Relaxed structures: amorphous Zn47Ge24Sn23In6 oxide

A learned potential made each cell by melting and quenching, and DFT then relaxed it at 0 K.

A cell of the glass, with its volume free (Ge10In2O60Sn9Zn19), relaxed in r2SCAN+rVV10:
100
Lattice="10.6235 0 0 0 10.6235 0 0 0 10.6235" pbc="T T T"
O 6.113 9.586 0.039
O 0.5 10.2 0.039
Zn 3.95 4.487 0.093
O 1.797 6.559 0.141
O 3.601 0.786 0.185
O 7.592 1.266 0.158
Zn 0.761 2.999 0.233
O 5.022 6.426 0.478
O 5.314 3.234 0.725
In 10.344 6.095 0.915
Zn 6.976 6.346 1.093
O 2.907 8.827 1.158
Zn 1.718 10.466 1.612
Zn 8.838 1.492 1.746
O 10.196 2.815 1.705
Sn 3.26 6.875 1.659
Sn 4.086 1.962 1.789
O 8.48 5.373 1.837
O 3.158 4.769 1.895
Sn 6.519 9.905 1.918
O 10.616 7.796 2.121
O 7.274 7.975 2.158
O 2.178 1.769 2.29
O 5.781 1.11 2.353
O 8.358 10.427 2.403
O 0.316 5.022 2.635
Zn 9.057 8.7 2.667
Ge 9.358 4.097 2.791
Zn 1.631 3.634 2.87
O 8.119 2.81 3.121
O 4.834 6.661 3.171
O 5.141 9.442 3.387
O 0.915 9.919 3.375
O 2.351 6.958 3.456
O 4.389 2.961 3.632
Zn 4.229 4.873 3.663
Zn 6.322 2.366 3.768
Zn 6.514 7.45 3.849
Sn 0.721 7.876 4.034
O 10.512 1.926 4.374
Ge 0.708 0.467 4.67
O 9.564 4.324 4.686
O 9.462 8.267 4.651
Zn 3.722 7.451 4.795
O 1.992 3.834 4.851
Ge 5.649 10.016 4.975
O 7.169 6.126 5.122
O 7.073 9.001 5.129
Zn 3.34 2.259 5.193
O 2.334 0.624 5.407
O 8.193 0.692 5.425
O 6.884 3.271 5.367
O 5.382 1.035 5.481
Sn 8.859 2.553 5.49
O 4.368 5.631 5.626
O 0.307 6.255 5.556
Zn 8.974 6.495 5.698
O 2.037 8.304 5.659
Ge 0.652 4.482 5.806
O 4.555 8.913 5.934
O 0.082 10.205 6.114
Ge 6.018 5.734 6.352
Sn 8.664 9.66 6.357
O 10.38 3.329 6.867
Sn 6.065 2.483 7.015
O 3.941 2.705 7.034
Sn 2.04 9.903 6.982
Zn 1.32 7.032 7.09
Zn 3.62 4.618 7.208
O 8.759 7.873 7.241
O 1.726 5.133 7.317
O 8.07 2.402 7.527
O 6.003 4.483 7.544
O 5.796 7.126 7.488
Ge 5.113 9.064 7.647
O 6.648 9.902 7.7
O 8.847 5.465 7.78
O 3.833 10.392 7.887
O 1.434 0.763 8.265
O 1.427 8.479 8.277
O 9.176 10.291 8.455
Sn 9.221 3.663 8.664
Ge 8.605 6.937 8.734
In 3.355 1.676 8.89
O 5.625 1.934 8.939
O 3.999 5.452 8.971
O 4.409 8.246 9.087
Ge 10.573 0.433 9.207
Zn 1.737 5.165 9.309
Ge 5.283 6.674 9.274
Zn 7.402 10.464 9.418
O 10.126 2.066 9.632
O 7.079 6.801 9.701
O 2.472 3.313 9.947
O 7.657 3.954 9.948
O 10.545 4.642 9.913
O 9.727 7.427 9.969
Zn 1.061 8.344 10.193
Ge 6.616 2.621 10.283
Zn 4.174 9.573 10.538

A cell of the glass, with its volume free (Ge9In2O60Sn10Zn19), relaxed in r2SCAN+rVV10:
100
Lattice="10.8178 0 0 0 10.8178 0 0 0 10.8178" pbc="T T T"
O 10.251 7.204 0.049
Sn 1.587 3.244 0.118
Sn 9.669 1.513 0.319
O 5.14 1.913 0.324
O 1.317 9.392 0.285
Ge 8.749 6.355 0.499
O 5.954 4.602 0.785
Sn 10.224 9.11 0.868
O 3.152 4.041 1.027
O 4.013 9.843 0.978
O 10.661 3.067 1.223
O 7.842 1.956 1.258
Ge 6.849 8.779 1.306
Sn 5.35 0.392 1.542
O 2.559 7.206 1.517
O 8.488 8.221 1.531
O 5.729 7.453 1.566
O 9.758 0.108 1.839
O 8.076 5.485 1.899
Zn 4.671 3.276 1.972
Sn 2.403 9.148 2.008
Ge 6.153 5.81 2.159
Zn 2.763 5.538 2.445
O 6.701 10.12 2.535
O 1.924 0.529 2.594
O 0.47 9.067 2.822
Zn 8.136 1.041 2.898
O 4.817 4.974 3.028
O 4.745 1.594 3.083
Zn 10.473 3.501 3.092
O 10.057 6.806 3.142
O 1.3 4.416 3.309
Sn 0.106 0.225 3.496
Ge 8.635 6.037 3.706
O 6.882 6.388 3.772
O 3.362 9.294 3.765
O 9.817 1.853 3.879
In 3.103 0.502 4.332
O 9.155 4.438 4.366
O 2.942 6.019 4.47
Zn 10.412 8.074 4.507
O 9.333 9.951 4.489
O 7.355 1.213 4.732
Zn 3.403 7.853 4.939
Ge 1.686 4.885 4.967
Zn 5.467 1.935 5.097
Zn 8.02 3.047 5.131
Zn 4.808 5.201 5.07
O 1.17 0.197 5.213
O 6.131 3.665 5.38
O 8.671 6.81 5.474
Ge 8.038 10.564 5.514
Zn 6.882 7.591 5.576
O 5.051 7.191 5.684
O 6.682 9.53 5.729
O 2.142 3.445 5.796
O 0.519 5.951 5.78
O 4.295 0.727 5.952
O 0.034 8.685 6.302
Sn 9.608 5.332 6.516
O 2.755 7.798 6.826
O 8.372 3.807 6.949
Sn 0.091 10.786 6.861
O 8.897 0.329 6.977
Zn 5.221 10.181 7.004
O 4.356 4.964 7.051
Zn 6.247 4.273 7.331
Ge 1.203 8.133 7.515
O 0.336 1.772 7.572
Zn 1.742 3.187 7.619
O 6.637 6.328 7.69
Sn 4.491 6.858 7.657
Zn 9.561 2.718 8.098
O 0 4.405 8.057
O 7.986 8.907 8.127
O 6.063 0.769 8.207
O 9.376 6.532 8.179
O 5.017 8.713 8.232
O 1.148 9.781 8.239
Ge 7.779 7.29 8.601
O 1.052 6.99 8.825
In 7.781 10.737 9.04
Sn 4.61 1.853 9.144
O 5.779 3.525 9.121
O 2.904 3.046 9.22
O 3.566 0.193 9.27
Ge 10.622 5.684 9.375
O 8.496 2.034 9.542
O 3.957 6.485 9.586
Zn 1.757 10.789 9.805
Zn 4.575 9.421 9.912
Zn 4.564 4.794 10.172
O 9.486 10.394 10.238
O 0.766 1.521 10.31
O 9.204 4.951 10.294
O 7.431 7.06 10.318
O 1.149 5.109 10.421
Zn 2.273 6.788 10.489
Zn 7.102 3.184 10.684
O 6.433 9.911 10.775

A cell of the glass, with its volume free (Ge10In2O60Sn9Zn19), relaxed in r2SCAN+rVV10:
100
Lattice="10.8398 0 0 0 10.8398 0 0 0 10.8398" pbc="T T T"
Zn 3.994 1.745 0.016
O 5.971 2.347 0.348
Zn 4.365 9.473 0.279
O 8.481 0.261 0.412
O 9.916 8.019 0.417
Ge 0.548 9.142 0.5
O 0.549 5.448 0.648
O 6.006 4.806 0.818
Sn 10.283 0.994 0.89
Zn 1.31 3.491 0.871
In 2.436 6.722 0.934
Sn 8.049 9.03 0.929
O 2.206 9.862 0.96
O 6.203 10.101 0.969
O 7.059 7.224 1.072
O 4.067 7.945 1.419
Zn 7.945 5.361 1.635
Sn 5.24 6.419 1.727
O 3.939 0.968 1.856
O 1.197 1.575 1.97
O 3.508 5.274 1.955
O 10.58 10.063 1.951
Zn 5.85 2.943 2.137
Ge 2.393 0.257 2.242
Ge 0.173 5.739 2.389
O 1.112 7.237 2.532
O 9.463 1.476 2.771
O 0.936 4.204 2.836
O 9.363 6.067 2.78
Zn 6.066 10.571 2.848
O 7.961 9.408 2.931
O 7.282 4.276 3.217
O 6.598 1.538 3.424
Zn 2.901 4.256 3.526
O 5.669 6.462 3.64
O 4.797 3.569 3.708
O 2.107 10.227 3.743
Zn 8.166 2.605 3.77
Zn 8.759 7.564 3.764
Sn 9.461 10.532 3.822
Zn 0.356 2.478 3.88
Ge 5.928 4.859 4.245
Zn 1.064 8.335 4.173
O 4.877 10.531 4.371
O 10.093 8.8 4.489
Zn 5.017 1.637 4.626
O 2.167 2.617 4.613
O 9.672 3.515 4.666
O 3.063 7.784 4.825
O 10.644 0.841 5.032
O 7.747 7.504 5.33
Sn 3.342 9.715 5.311
O 0.714 6.56 5.432
O 3.093 4.927 5.454
O 8.166 10.588 5.695
Ge 2.409 6.487 5.865
O 6.074 4.962 5.957
Ge 2.677 3.049 6.237
O 1.441 9.607 6.226
O 4.318 2.384 6.281
O 7.623 2.744 6.331
Ge 9.152 3.842 6.279
Ge 7.973 8.925 6.334
Ge 0.577 0.241 6.499
O 8.9 5.449 6.771
Zn 10.258 6.849 6.817
Zn 7.068 6.345 6.889
Zn 5.768 3.398 7.033
O 3.927 10.364 7.046
O 1.657 1.514 7.117
O 6.465 8.489 7.197
O 9.316 8.44 7.395
Sn 8.428 1.325 7.522
O 9.962 2.839 7.499
O 2.703 7.152 7.48
O 2.149 3.925 7.709
O 10.111 0.218 7.76
Sn 5.293 9.754 8.229
O 6.996 0.126 8.289
O 0.149 6.312 8.627
In 0.872 2.56 8.796
O 6.877 5.801 8.768
O 5.281 3.533 8.851
Ge 1.798 6.809 8.932
Zn 9.55 9.476 9.018
Zn 3.544 4.179 9.172
O 7.81 2.302 9.269
O 4.902 8.353 9.555
Zn 6.606 7.412 9.68
O 4.799 0.248 9.789
O 7.821 8.948 9.793
Sn 6.902 4.11 9.912
O 2.877 5.81 9.88
O 1.608 8.043 10.239
O 0.041 10.418 10.201
Sn 6.774 0.748 10.313
O 2.54 2.844 10.293
Zn 9.919 6.093 10.264
O 10.68 2.572 10.6
O 8.62 4.779 10.772

A cell of the glass, with its volume free (Ge9In4O60Sn9Zn18), relaxed in r2SCAN+rVV10:
100
Lattice="10.7569 0 0 0 10.7569 0 0 0 10.7569" pbc="T T T"
O 3.643 7.229 0.225
Zn 5.037 8.569 0.338
Sn 1.26 9.961 0.304
O 8.769 5.517 0.428
O 4.088 0.898 0.639
O 0.968 5.523 0.679
Zn 3.057 2.555 0.801
Sn 10.499 1.937 0.994
O 6.325 7.172 1.132
Zn 1.908 7.271 1.078
O 8.016 9.643 1.618
O 10.446 0.026 1.733
Zn 6.939 2.828 1.651
In 4.713 5.814 1.661
O 1.346 2.725 1.804
O 2.061 9.158 1.906
O 9.021 2.651 2.149
O 3.912 3.822 2.065
Ge 4.637 0.354 2.224
Zn 8.458 5.768 2.22
O 5.111 9.459 2.168
O 6.788 4.597 2.347
In 1.57 4.639 2.605
O 2.78 6.294 2.622
O 6.159 1.272 2.802
Ge 9.279 9.905 2.848
Zn 6.39 8.109 2.964
O 3.416 1.104 3.232
O 10.268 4.894 3.155
O 10.202 8.566 3.445
O 5.387 6.513 3.643
Ge 9.642 3.334 3.731
In 1.511 8.923 3.934
O 8.913 0.524 3.986
Sn 3.875 2.909 3.966
O 8.194 6.516 3.953
O 7.488 9.197 4.192
Sn 6.7 5.107 4.339
O 3.53 8.537 4.318
Zn 3.556 6.537 4.395
Sn 6.919 0.362 4.48
O 2.307 4.04 4.513
O 0.055 2.454 4.649
Zn 10.061 6.52 4.552
O 8.227 3.632 4.714
O 5.346 3.789 4.848
O 1.189 6.973 4.869
O 5.157 10.634 5.279
Zn 10.49 0.684 5.361
O 1.072 10.164 5.501
Ge 4.414 9.098 5.681
O 3.595 2.004 5.846
O 6.677 1.7 5.984
Zn 1.62 2.834 5.963
Zn 7.766 8.375 5.986
O 10.384 5.275 6.22
O 5.787 8.062 6.199
O 6.91 5.653 6.291
O 3.63 6.263 6.325
Zn 8.271 2.691 6.429
Sn 1.566 6.035 6.604
Ge 5.059 1.763 6.764
O 9.366 1.188 6.876
O 3.504 9.272 7.131
O 9.075 7.494 7.153
O 1.277 1.58 7.382
Sn 8.705 5.521 7.408
O 7.592 9.893 7.356
O 2.036 4.239 7.466
Sn 5.386 6.45 7.512
In 1.804 10.362 7.505
O 5.083 3.296 7.79
O 8.396 3.664 8.015
O 1.43 7.418 8.049
Ge 8.972 10.734 8.034
O 5.062 0.674 8.143
Zn 5.798 9.633 8.201
O 10.48 9.795 8.157
Ge 3.541 3.999 8.434
O 7.012 5.782 8.772
Sn 10.33 7.907 8.83
O 4.194 5.524 8.904
O 5.185 7.956 8.853
Zn 1.025 2.471 9.004
O 10.138 5.862 8.969
Zn 3.167 7.892 9.1
Zn 6.825 3.803 9.153
O 2.442 9.716 9.479
O 2.847 3.018 9.689
O 8.692 0.405 9.777
O 8.469 8.325 9.824
Zn 5.403 1.178 9.985
O 10.382 3.316 10.205
O 6.206 10.03 10.29
O 0.813 0.999 10.363
Zn 7.378 6.748 10.366
Ge 10.32 5.058 10.537
O 6.415 2.682 10.585
Ge 7.911 9.793 10.625
O 0.323 8.228 10.679

A cell of the glass, with its volume free (Ge10In2O60Sn9Zn19), relaxed in r2SCAN+rVV10:
100
Lattice="10.6525 0 0 0 10.6525 0 0 0 10.6525" pbc="T T T"
O 3.856 5.181 0.106
O 9.314 1.883 0.225
Sn 9.814 3.9 0.347
O 4.235 0.88 0.393
O 1.434 1.7 0.442
Zn 6.505 9.207 0.637
O 7.791 4.006 0.823
Sn 3.577 7.088 0.82
O 8.098 8.114 0.819
O 6.897 0.454 0.883
O 9.396 5.823 0.988
Ge 0.113 6.936 1.032
O 1.479 5.831 1.093
Zn 4.637 3.759 1.215
O 2.31 8.629 1.168
Sn 7.293 6.31 1.376
O 5.455 7.781 1.454
O 0.07 10.259 1.504
In 8.84 0.34 1.753
O 2.766 3.334 2.098
O 0.119 3.412 2.063
Ge 1.505 2.041 2.178
Zn 4.56 0.695 2.334
O 5.921 5.032 2.265
O 2.515 0.551 2.7
In 7.134 3.226 2.674
O 0.094 7.626 2.662
O 5.22 2.512 2.786
O 3.37 6.453 2.783
Sn 1.343 9.328 2.773
Sn 2.014 5.004 2.884
Zn 5.973 8.576 3.238
O 7.981 9.701 3.249
O 7.425 7.057 3.255
O 8.507 1.731 3.394
O 8.571 4.442 3.573
Zn 9.121 8.174 3.647
O 5.497 10.408 3.709
Zn 4.934 5.762 3.794
O 0.831 1.92 3.893
Sn 10.059 3.303 4.208
O 10.574 9.688 4.226
O 2.658 9.175 4.299
O 0.78 4.857 4.414
O 3.424 4.402 4.53
Sn 7.32 0.343 4.639
Zn 2.432 0.633 4.706
Zn 4.76 2.795 4.704
Zn 7.787 5.725 4.702
O 5.009 7.546 4.754
O 6.075 4.871 5.287
Ge 3.416 8.078 5.427
O 6.489 1.973 5.454
O 8.529 7.363 5.5
O 3.669 1.627 5.792
O 2.341 6.723 5.777
Ge 10.557 10.206 5.912
Ge 2.506 4.971 5.958
Zn 6.544 7.976 6.034
O 8.912 0.191 6.123
O 9.259 3.458 6.118
O 6.522 9.875 6.2
O 1.274 0.534 6.287
Zn 4.82 0.223 6.513
Zn 7.6 2.661 6.846
O 1.465 3.811 6.782
O 0.12 8.707 6.834
O 3.817 9.104 6.76
Ge 5.508 5.14 6.947
Ge 9.576 7.44 6.955
Zn 2.247 1.971 7.229
O 3.817 4.819 7.216
O 10.339 5.964 7.323
O 5.923 6.771 7.364
Sn 10.342 4.044 7.779
Zn 7.76 9.973 7.766
O 6.506 4.032 7.893
O 8.317 8.028 8.033
O 10.495 2.05 8.207
O 4.56 0.557 8.424
O 7.654 1.351 8.499
Zn 3.56 9.344 8.658
O 2.858 2.596 8.976
Zn 5.858 7.536 9.124
Ge 9.347 1.264 9.223
O 8.713 3.987 9.151
O 6.462 9.499 9.334
O 2.097 10.443 9.286
O 9.585 10.208 9.368
O 0.565 4.391 9.616
O 4.013 7.791 9.647
Ge 6.992 4.19 9.705
Sn 5.941 0.946 9.784
Zn 2.481 4.338 9.785
Zn 8.928 8.343 9.8
Ge 2.788 1.215 10.047
O 6.691 5.926 10.077
O 5.79 2.969 10.237
O 0.125 7.831 10.202
Zn 0.746 9.69 10.379

A cell of the glass, with its volume free (Ge10In2O60Sn9Zn19), relaxed in r2SCAN+rVV10:
100
Lattice="10.7278 0 0 0 10.7278 0 0 0 10.7278" pbc="T T T"
Zn 6.333 5.103 0.21
O 7.103 0.078 0.401
Zn 4.47 2.572 0.374
O 10.181 4.636 0.399
O 6.388 3.141 0.457
Zn 8.516 3.419 0.52
Ge 0.925 3.582 0.514
O 2.511 9.435 0.516
O 0.321 7.448 0.583
In 3.322 5.887 0.834
O 1.024 1.772 0.928
O 5.289 6.201 1.432
O 7.971 5.233 1.503
Sn 9.598 6.407 1.452
O 5.334 9.03 1.538
Zn 0.954 9.111 1.54
O 8.744 1.845 1.565
In 8.837 10.251 1.583
O 3.833 3.837 1.68
Zn 3.822 10.282 1.662
O 8.534 8.103 1.841
O 4.795 1.281 1.863
Sn 6.767 1.638 1.861
Zn 6.67 7.535 2.038
O 1.203 3.996 2.243
Ge 1.034 1.195 2.613
O 2.728 6.608 2.667
O 10.595 10.572 2.725
O 2.527 0.322 2.895
O 7.431 0.188 3.194
Ge 4.5 3.351 3.213
O 10.615 5.944 3.238
O 6.279 3.09 3.309
O 0.906 8.453 3.342
Zn 7.552 4.602 3.372
Zn 4.604 6.514 3.383
Ge 0.22 3.947 3.708
Ge 1.359 6.841 3.724
O 6.742 6.311 3.77
O 0.424 2.152 3.929
O 4.214 4.807 4.232
O 9.245 4.084 4.305
O 3.618 2.413 4.442
Zn 3.836 0.492 4.457
O 4.736 8.038 4.579
Zn 0.387 9.789 4.561
Ge 7.138 10.394 4.845
O 7.715 8.756 4.9
O 1.285 4.379 5.091
O 1.817 7.011 5.417
O 2.343 10.265 5.384
O 5.481 10.644 5.351
Sn 6.449 7.331 5.464
Zn 3.142 8.464 5.53
Sn 3.258 4.021 5.808
O 8.086 0.448 6.128
Zn 9.024 4.871 6.069
O 5.203 5.92 6.363
O 10.682 9.609 6.371
Zn 0.329 3.223 6.601
O 10.698 1.358 6.707
O 7.874 6.309 6.687
O 7.879 3.328 6.771
O 4.916 3.346 6.872
Sn 1.822 0.606 6.968
O 2.22 2.668 6.996
Ge 9.43 10.591 7.11
Zn 6.457 4.601 7.196
Zn 1.178 6.427 7.176
O 3.898 0.639 7.325
O 10.56 4.977 7.327
Zn 5.148 9.877 7.309
O 6.144 8.229 7.376
O 2.862 5.263 7.509
O 3.555 8.412 7.481
Ge 4.759 2.009 7.996
Sn 4.413 6.599 8.057
Ge 7.949 2.271 8.195
O 8.937 9.008 8.203
O 6.374 1.463 8.41
Sn 7.592 7.361 8.477
O 9.069 0.929 8.576
O 1.183 7.815 8.607
Zn 2.299 3.692 8.764
O 1.594 10.598 8.797
O 6.148 5.73 8.952
Zn 9.901 4.713 9.116
O 8.341 3.553 9.328
O 3.841 2.589 9.359
Sn 2.817 8.986 9.35
O 0.545 2.917 9.503
O 9.154 6.619 9.526
O 4.743 9.912 9.493
Sn 10.29 8.332 9.593
Zn 0.202 0.978 9.847
O 3.663 7.124 9.831
O 6.956 8.131 10.208
O 2.146 4.639 10.474
Ge 5.985 9.493 10.688
O 10.274 10.012 10.711
